Relaxed structures: amorphous As39Ge13Se48

A learned potential made each cell by melting and quenching, and DFT then relaxed it at 0 K.

A cell of the glass, with its volume free (As38Ge13Se47), relaxed in r2SCAN+rVV10:
98
Lattice="14.0533 0 0 0 14.0533 0 0 0 14.0533" pbc="T T T"
Se 6.753 8.491 0.379
As 0.638 8.214 0.493
As 10.565 9.883 0.478
As 0.006 10.621 0.641
Se 13.514 4.897 0.912
Se 6.205 12.06 1.242
Se 9.985 6.178 1.25
As 8.64 2.83 1.39
Se 10.976 2.313 1.648
Ge 8.853 8.397 1.681
Ge 2.888 1.696 1.918
Se 9.746 12.157 1.913
Se 0.555 1.223 2.068
Se 1.531 11.512 2.233
Ge 0.401 3.55 2.613
Se 2.751 4.011 2.556
Se 6.444 5.65 2.601
As 11.46 10.635 2.636
Se 0.612 7.824 2.839
Ge 7.687 11.383 2.944
As 8.716 4.829 2.963
Se 7.991 1.208 3.084
Se 4.204 0.395 3.439
Se 4.058 9.553 3.443
As 5.839 2.179 3.45
As 1.69 9.767 3.893
As 7.917 9.188 4.092
As 4.763 6.032 4.382
Se 13.145 4.082 4.52
As 11.251 7.554 4.614
As 10.244 9.805 4.652
Se 6.989 12.614 4.816
As 13.044 0.338 5.316
Se 10.742 0.824 5.555
As 4.123 3.877 5.609
Ge 4.827 9.476 5.7
Se 12.962 12.004 5.801
As 5.995 2.344 5.96
Se 7.582 4.14 6.079
As 9.451 6.83 6.125
Se 13.079 8.048 6.095
As 6.986 10.607 6.138
Se 5.561 7.222 6.276
Ge 0.514 3.769 6.434
As 1.958 1.76 6.477
Se 10.84 5.085 7.04
Se 1.661 5.782 7.018
As 2.537 12.145 6.951
Se 4.753 13.109 7.101
As 10.985 11.841 7.207
Se 3.015 9.766 7.25
As 9.347 3.2 7.438
As 13.921 0.843 7.639
Se 8.239 13.972 7.788
As 10.649 0.167 7.875
As 3.686 4.717 7.871
As 9.493 8.616 7.862
Ge 11.942 8.785 8.075
Se 13.079 3.033 8.166
Se 2.934 2.53 8.55
As 12.634 11.052 8.896
Se 6.867 6.759 9.274
Se 2.118 12.695 9.328
Ge 4.508 12.655 9.408
Se 8.348 3.57 9.641
As 9.294 6.811 9.565
Se 12.476 7.176 9.787
Se 7.573 10.965 9.922
As 7.949 13.398 10.141
As 5.277 10.464 10.216
Se 5.795 0.245 10.602
As 10.4 2.808 10.651
Se 11.271 10.673 10.895
Se 0.943 9.472 11.02
Se 4.49 4.221 11.309
Ge 12.753 8.886 11.404
Se 0.808 5.324 11.452
As 3.047 6.195 11.528
As 6.635 6.985 11.663
As 8.913 8.08 11.714
Ge 13.491 13.524 11.729
Se 11.298 4.674 11.961
Se 13.247 1.97 12.175
Se 9.389 1.48 12.376
As 5.006 11.399 12.519
Se 1.897 13.2 12.536
Se 7.467 4.855 12.628
Ge 9.516 5.946 12.839
Ge 1.607 10.899 12.859
Se 3.597 9.696 13.421
As 1.257 4.115 13.497
As 7.171 10.709 13.536
Ge 11.473 1.259 13.565
Se 12.292 7.953 13.62
As 4.763 3.938 13.72
Se 3.736 1.702 13.769
Se 12.183 13.107 13.865
As 3.044 5.773 14.012

A cell of the glass, with its volume free (As40Ge13Se49), relaxed in r2SCAN+rVV10:
102
Lattice="14.2409 0 0 0 14.2409 0 0 0 14.2409" pbc="T T T"
As 1.236 5.864 0.006
Se 2.332 2.59 0.101
Se 4.576 5.608 0.303
As 13.212 11.805 0.319
As 13.439 4.556 0.793
As 6.16 7.242 1.105
Se 6.762 11.547 1.115
As 9.502 6.635 1.154
Se 11.322 2.375 1.44
Se 0.49 10.385 1.533
As 7.016 13.922 1.502
As 13.3 1.168 1.641
As 12.423 7.774 2.077
Se 7.584 5.683 2.237
Se 1.969 6.43 2.23
Se 10.325 10.91 2.279
Se 2.511 13.692 2.32
Ge 2.36 1.893 2.371
Se 3.635 9.647 2.424
As 11.128 5.802 2.892
As 9.027 0.006 2.981
Ge 5.541 10.925 3.005
As 4.927 7.739 3.235
As 4.559 2.296 3.401
Se 0.314 2.374 3.422
Ge 0.06 7.134 3.519
As 11.655 9.472 3.731
As 13.772 10.801 3.717
As 4.878 4.706 3.983
Se 6.922 9.112 3.974
As 9.201 12.04 4.133
Ge 3.296 13.588 4.534
As 7.379 1.091 4.562
As 8.376 3.417 4.715
Se 5.43 12.497 4.749
As 0.843 9.025 4.895
Se 13.725 5.296 4.98
Se 10.116 6.637 4.981
Se 11.11 13.054 5.217
Se 3.038 5.316 5.413
Se 3.773 1.453 5.504
Se 6.401 4.317 5.797
Se 2.062 12.364 6.134
Ge 12.2 6.635 6.182
As 0.023 13.635 6.227
Se 3.948 8.985 6.37
Ge 6.284 9.215 6.437
Se 13.319 8.803 6.514
Se 8.066 0.456 6.793
Ge 9.012 2.638 6.974
Se 10.432 9.794 7.04
Se 11.394 2.563 7.179
As 3.969 6.69 7.2
Ge 11.083 12.052 7.385
As 0.605 1.555 7.458
Se 7.517 7.534 7.491
Se 7.006 11.123 7.606
As 1.578 6.895 7.863
Se 13.446 12.089 7.938
Se 11.963 6.251 8.529
Ge 8.579 9.478 8.495
Se 2.669 1.252 8.652
Se 8.029 4.026 8.666
Se 1.773 4.758 8.98
Ge 11.548 3.935 9.119
Se 9.866 13.103 9.157
Se 4.186 12.454 9.308
As 13.484 0.865 9.443
As 1.715 12.384 9.653
As 1.868 8.435 9.78
Se 6.835 0.792 10.188
As 4.819 10.27 10.322
Se 13.27 3.042 10.524
As 9.51 3.537 10.489
As 1.452 0.42 10.625
Se 9.058 9.175 10.679
As 3.596 7.016 10.831
As 11.503 12.701 10.935
Se 4.693 3.839 11.11
As 0.062 7.177 11.052
Ge 5.654 13.246 11.182
As 1.755 5.345 11.303
Se 6.856 11.192 11.332
As 9.539 5.83 11.612
As 1.198 10.924 11.601
Se 7.29 6.648 11.852
Ge 5.76 1.925 11.966
Se 11.306 0.507 12.239
As 3.55 10.659 12.394
As 10.164 11.526 12.676
Ge 6.037 4.868 12.797
Se 4.405 0.171 12.85
Se 3.852 8.34 12.889
Se 0.637 12.768 13.063
Se 12.163 5.564 13.253
Se 0.328 7.932 13.34
Se 12.016 10.12 13.32
Se 7.196 2.936 13.573
Se 8.176 14.095 13.658
As 10 4.705 13.83
As 14.192 2.45 13.937
As 10.496 13.552 14.161

A cell of the glass, with its volume free (As38Ge13Se47), relaxed in r2SCAN+rVV10:
98
Lattice="14.0786 0 0 0 14.0786 0 0 0 14.0786" pbc="T T T"
As 10.34 3.464 0.059
Se 3.888 2.093 0.186
As 13.223 7.523 0.171
As 0.377 13.311 0.168
As 13.072 5.037 0.35
Se 5.168 12.795 0.396
Se 10.83 7.857 0.497
Se 6.506 9.236 0.627
Se 8.564 1.86 0.675
As 1.436 4.803 0.652
As 12.091 12.799 0.764
As 1.698 2.363 1.094
As 2.157 7.664 1.91
Se 2.201 11.304 1.863
As 12.634 2.178 1.991
As 6.6 13.755 2.103
Se 9.9 4.713 2.153
Se 13.925 8.199 2.389
As 12.49 4.438 2.677
Se 9.202 11.398 2.778
Ge 9.211 2.408 2.893
Se 5.571 4.304 2.925
As 3.462 9.557 2.893
Se 12.367 11.811 2.949
Se 4.673 0.401 3.304
As 6.846 11.581 3.324
Ge 0.589 11.83 3.502
Se 11.207 1.421 3.72
Se 1.266 0.003 3.843
Se 2.322 6.172 3.818
Se 10.552 8.326 3.859
Se 6.041 7.887 4.193
Ge 4.651 5.899 4.373
Ge 5.387 2.423 4.594
Se 7.834 1.888 4.714
Ge 9.818 10.335 4.812
As 2.677 9.246 5.226
Se 0.554 10.295 5.313
As 13.293 6.238 5.443
As 10.804 6.476 5.419
As 13.804 0.776 5.493
Se 7.261 12.607 5.497
As 0.849 2.983 5.568
As 4.389 11.029 5.723
Se 8.049 4.918 5.983
As 5.73 9.028 6.316
Se 11.27 11.627 6.285
As 7.892 10.512 6.383
As 12.949 4.058 6.637
Se 4.153 5.402 6.643
Se 3.184 0.141 6.706
As 10.161 1.146 7.087
As 8.003 6.967 7.283
As 1.241 1.36 7.391
Ge 6.205 4.478 7.447
Se 13.945 7.349 7.49
Se 10.404 7.427 7.566
Ge 9.562 11.762 7.929
Se 5.812 2.263 8.136
Ge 4.116 11.165 8.181
Se 8.456 13.853 8.192
Se 12.107 0.505 8.411
Se 9.595 2.975 8.576
As 13.913 5.235 8.652
Se 0.817 12.212 8.655
Se 3.012 9.169 8.911
As 3.017 13.227 8.936
Se 7.029 5.864 9.229
Se 6.236 11.254 9.367
As 11.623 5.273 9.673
As 0.913 10.052 9.652
Ge 11.052 1.822 10.081
Se 10.295 11.151 10.06
As 6.504 2.739 10.431
As 4.293 3.928 10.659
Se 12.13 7.165 11.096
Se 12.378 3.45 11.17
As 8.86 12.859 11.161
Se 5.644 0.674 11.333
Se 1.513 1.017 11.421
Se 8.43 8.324 11.442
As 5.179 10.384 11.361
Se 3.385 11.979 11.76
Ge 3.661 1.929 11.914
Se 4.583 7.372 11.923
Se 10.364 0.521 11.957
As 1.533 10.46 12.031
As 13.879 12.262 12.082
Se 1.838 5.022 12.366
Ge 10.174 6.977 12.449
As 8.986 4.804 12.465
As 4.224 5.133 12.823
Ge 6.714 7.639 12.946
Se 12.287 10.907 13.318
Ge 6.531 11.212 13.332
Se 8.837 11.835 13.34
As 0.177 1.538 13.382
Se 7.342 5.605 14.026

A cell of the glass, with its volume free (As40Ge13Se49), relaxed in r2SCAN+rVV10:
102
Lattice="14.4563 0 0 0 14.4563 0 0 0 14.4563" pbc="T T T"
Se 3.376 2.411 0.212
Se 12.849 4.427 0.285
As 5.307 3.871 0.603
Se 8.776 12.031 0.694
Se 9.484 2.64 0.789
As 9.809 6.258 0.849
Ge 11.895 9.172 0.787
As 4.534 11.699 0.759
Ge 2.355 8.009 1.037
As 9.497 8.716 0.984
Se 7.401 6.133 1.311
As 6.632 0.465 1.374
Se 12.745 0.629 1.539
Ge 11.717 2.788 1.627
Se 1.696 5.789 1.593
Se 4.63 7.834 1.673
Se 12.499 11.196 1.893
As 4.454 13.871 1.935
Ge 4.022 5.535 1.978
Se 13.12 7.624 2.107
Se 1.498 9.956 2.098
As 5.756 2.442 2.654
As 8.485 11.895 3.132
Se 10.404 5.965 3.206
As 8.131 14.375 3.295
Se 1.288 1.862 3.426
Ge 8.096 5.54 3.515
As 13.215 9.592 3.59
Se 6.35 10.926 3.624
Ge 13.44 1.319 3.712
Se 7.837 3.177 3.718
Se 12.069 3.254 3.939
As 2.777 9.983 4.122
Ge 5.143 12.958 4.103
Se 4.577 4.883 4.23
Se 11.029 9.581 4.62
As 1.629 12.16 4.577
Se 6.588 0.059 5.109
Se 1.115 5.355 5.103
Se 7.259 6.859 5.294
Se 13.17 14.075 5.344
As 1.893 3.043 5.433
As 3.267 6.353 5.597
As 1.233 9.079 5.9
As 11.555 7.667 6.027
As 3.6 12.463 5.982
Se 0.102 11.21 6.227
Se 9.541 13.249 6.197
As 11.189 0.504 6.48
Ge 9.11 7.718 6.622
Se 3.113 0.23 6.766
Se 0.045 2.585 6.913
Se 8.47 10.014 6.994
As 10.5 11.311 7.339
Se 4.937 8.987 7.366
Se 4.118 5.158 7.566
As 0.21 4.837 7.847
Se 12.328 4.977 7.841
As 2.681 9.842 7.801
Se 12.36 8.696 8.051
As 8.19 4.512 8.453
Se 12.145 0.021 8.652
Se 8.508 6.879 8.805
Ge 4.177 7.229 8.757
As 2.346 13.765 8.86
Se 1.938 7.891 9.098
As 9.42 11.958 9.457
Se 1.398 1.395 9.633
Se 10.055 3.502 9.606
Ge 11.766 6.708 9.619
Se 4.56 13.995 9.778
As 10.097 14.309 9.942
As 13.399 12.027 10.206
As 6.417 4.196 10.3
As 0.221 4.33 10.457
Se 6.913 1.852 10.733
Se 5.338 7.092 10.836
As 6.355 9.325 10.84
Se 0.595 10.441 10.934
As 11.152 10.974 10.897
Se 13.869 6.432 11.073
Se 4.176 10.267 11.184
As 13.04 2.632 11.267
Ge 8.836 2.925 11.59
Ge 4.685 12.533 11.621
As 1.752 0.681 11.907
As 10.836 13.149 12.099
As 3.436 2.499 12.231
Se 7.693 4.92 12.206
Se 6.94 12.92 12.201
Se 13.23 13.405 12.204
As 1.597 4.129 12.576
As 11.667 4.184 12.633
Se 12.609 9.055 13.01
As 10.494 1.991 13.141
As 0.147 2.161 13.124
Se 9.13 8.803 13.055
Se 1.847 8.217 13.202
As 6.746 9.018 13.302
As 0.329 10.094 13.288
Se 3.243 12.869 13.486
Ge 6.741 11.44 14.057

A cell of the glass, with its volume free (As38Ge13Se47), relaxed in r2SCAN+rVV10:
98
Lattice="14.2227 0 0 0 14.2227 0 0 0 14.2227" pbc="T T T"
Se 5.693 7.532 0.092
As 8.638 2.799 0.316
Se 4.95 12.727 0.589
Se 8.657 5.079 0.975
Se 6.494 2.039 1.112
As 10.046 10.512 1.177
Se 2.111 0.025 1.543
Ge 6.43 5.745 1.515
As 11.468 0.303 1.581
Ge 0.665 1.892 1.649
Se 12.391 10.743 1.728
As 5.035 3.757 1.856
Se 9.929 8.195 1.879
Se 12.401 5.398 2.11
As 5.575 8.83 2.139
Se 3.16 8.694 2.348
As 13.914 7.275 2.636
Ge 11.978 8.766 3.026
Se 13.254 0.958 3.087
Se 1.508 3.576 3.115
Se 9.012 11.548 3.14
Se 6.425 7.012 3.522
Ge 10.797 13.076 3.531
Ge 13.648 4.458 3.894
As 0.194 12.096 3.948
Se 3.528 11.932 4.244
Se 5.968 0.658 4.586
As 2.968 9.586 4.579
Se 0.548 9.774 4.719
Se 9.759 0.628 4.808
Se 8.306 3.752 4.922
Se 0.037 6.488 4.929
As 10.196 6.744 4.91
Se 12.402 12.375 5.216
Se 12.145 3.293 5.293
Se 4.402 3.919 5.275
Se 11.327 8.833 5.309
As 7.832 13.601 5.374
Se 2.352 0.693 5.731
Ge 6.364 2.682 5.746
As 1.818 12.57 5.814
Se 6.001 9.361 6.311
As 11.43 5.292 6.509
Se 2.994 6.983 6.731
Se 8.672 6.937 6.771
As 0.346 1.263 6.938
As 9.092 4.591 7.101
As 0.951 3.647 7.348
Ge 4.071 4.922 7.389
Se 9.212 11.116 7.436
Ge 7.432 0.073 7.723
Ge 4.869 7.894 7.826
Ge 6.943 10.715 8
Se 6.484 2.214 8.092
Se 5.696 12.731 8.21
Se 5.979 5.87 8.498
Se 10.925 1.295 8.92
As 2.856 3.494 8.958
Se 13.416 3.76 8.972
Se 0.989 0.335 9.097
Se 12.101 11.976 9.098
As 3.333 11.027 9.423
Se 1.2 10.006 9.546
As 9.121 14.16 9.561
As 9.855 11.697 9.692
As 4.558 8.934 10.021
As 2.275 5.621 10.078
Se 9.741 5.738 10.085
As 12.67 7.381 10.116
As 10.281 8.078 10.076
Se 6.85 9.581 10.101
Ge 13.983 1.903 10.406
As 11.808 1.061 11.209
As 11.805 5.391 11.339
As 12.703 12.971 11.293
As 1.479 8.626 11.499
Se 5.927 0.173 11.574
As 4.215 5.89 11.666
Ge 8.189 0.728 11.784
As 3.722 11.687 11.806
As 13.277 9.001 11.938
As 0.846 4.929 11.96
Se 2.503 13.698 12.023
Se 8.551 3.044 12.078
Se 4.904 3.64 12.247
As 1.223 2.519 12.308
Se 9.926 8.435 12.447
Ge 6.293 12.207 12.787
As 11.034 12.214 12.955
Se 2.48 10.132 13.13
As 11.084 6.564 13.415
As 2.549 5.918 13.561
Se 8.939 13.637 13.589
Se 13.292 7.463 13.774
As 3.726 0.378 13.99
Se 13.726 2.765 13.988
As 3.436 3.666 14.158
As 12.808 13.291 14.151

A cell of the glass, with its volume free (As40Ge13Se49), relaxed in r2SCAN+rVV10:
102
Lattice="14.3479 0 0 0 14.3479 0 0 0 14.3479" pbc="T T T"
As 10.393 1.065 0.296
As 5.164 1.625 0.347
As 4.756 11.697 0.51
As 2.906 8.254 0.745
Se 8.911 13.52 0.657
Se 0.574 12.564 0.819
As 13.584 7.566 0.877
Se 11.349 10.388 1.197
Se 12.409 0.301 1.332
Se 11.685 4.013 1.351
Se 8.104 3.621 1.478
Se 4.178 4.889 1.555
Ge 1.825 5.115 1.741
Se 8.711 7.475 1.709
Ge 10.097 12.15 2.198
As 10.067 2.464 2.314
Se 1.078 2.913 2.279
As 0.97 8.635 2.291
Se 4.609 8.471 2.411
As 4.789 10.808 2.845
Ge 13.361 3.754 3.037
Ge 8.343 5.481 2.955
Se 8.213 10.977 3.088
Se 2.503 11.298 3.476
Se 4.27 0.355 3.615
As 1.491 6.627 3.648
Ge 9.148 8.857 3.618
Se 13.504 6.023 3.776
Se 11.162 13.394 3.919
As 6.236 13.395 4.078
As 5.718 3.249 4.193
Se 0.713 14.148 4.185
Se 10.251 5.087 4.314
Se 6.375 5.58 4.261
Se 11.429 9.092 4.259
As 8.032 0.77 4.351
Se 12.71 2.393 4.881
As 2.827 13.24 4.908
Se 3.667 3.903 5.308
As 0.641 1.847 5.5
Se 7.944 8.188 5.532
As 9.385 13.326 5.572
Se 7.086 2.268 5.98
Ge 9.617 6.498 6.104
Se 5.236 10.715 6.323
As 6.242 12.895 6.54
As 11.109 8.435 6.55
Se 13.446 7.955 6.666
Se 2.395 7.818 6.829
As 12.944 13.567 7.04
As 10.691 0.434 7.117
Se 5.59 6.459 7.413
As 4.263 4.489 7.571
As 4.423 14.271 7.557
Se 0.063 1.008 7.683
Se 9.025 4.935 7.73
As 2.061 5.748 7.972
Ge 11.74 10.489 8.24
Se 1.668 11.404 8.205
Ge 2.888 9.385 8.565
As 5.203 10.316 8.703
As 12.335 5.159 8.937
As 13.594 7.349 8.983
Ge 3.745 12.355 8.987
Se 6.047 0.756 9.165
Se 9.426 11.227 9.168
Ge 10.427 13.408 9.152
Se 12.795 12.934 9.399
As 10.097 5.873 9.705
As 5.314 6.84 9.752
Se 11.986 8.834 10.007
As 11.198 2.128 10.057
As 2.941 6.2 10.27
Se 6.452 4.902 10.588
As 9.381 3.707 10.655
Se 2.244 8.445 10.654
Se 3.125 2.516 10.83
Se 9.773 0.375 10.991
Ge 4.683 0.716 11.083
As 13.406 4.856 11.171
As 7.746 8.296 11.173
Se 3.402 13.063 11.243
Ge 9.662 11.262 11.913
Se 7.215 11.834 12.018
As 12.427 2.733 12.118
As 5.692 9.344 12.174
Se 11.783 6.122 12.472
As 7.235 6.21 12.462
Se 9.525 8.915 12.639
Se 12.434 12.74 12.634
Se 6.377 0.938 12.734
As 10.488 4.112 12.895
As 2.4 2.897 13.103
Se 5.069 7.101 13.09
Se 13.974 9.138 13.333
As 4.624 3.878 13.754
As 13.919 14.297 13.818
Se 2.948 10.398 14.009
As 6.821 10.495 14.005
Se 2.944 0.799 14.191
Se 0.512 5.76 14.197
Ge 13.209 11.179 14.248
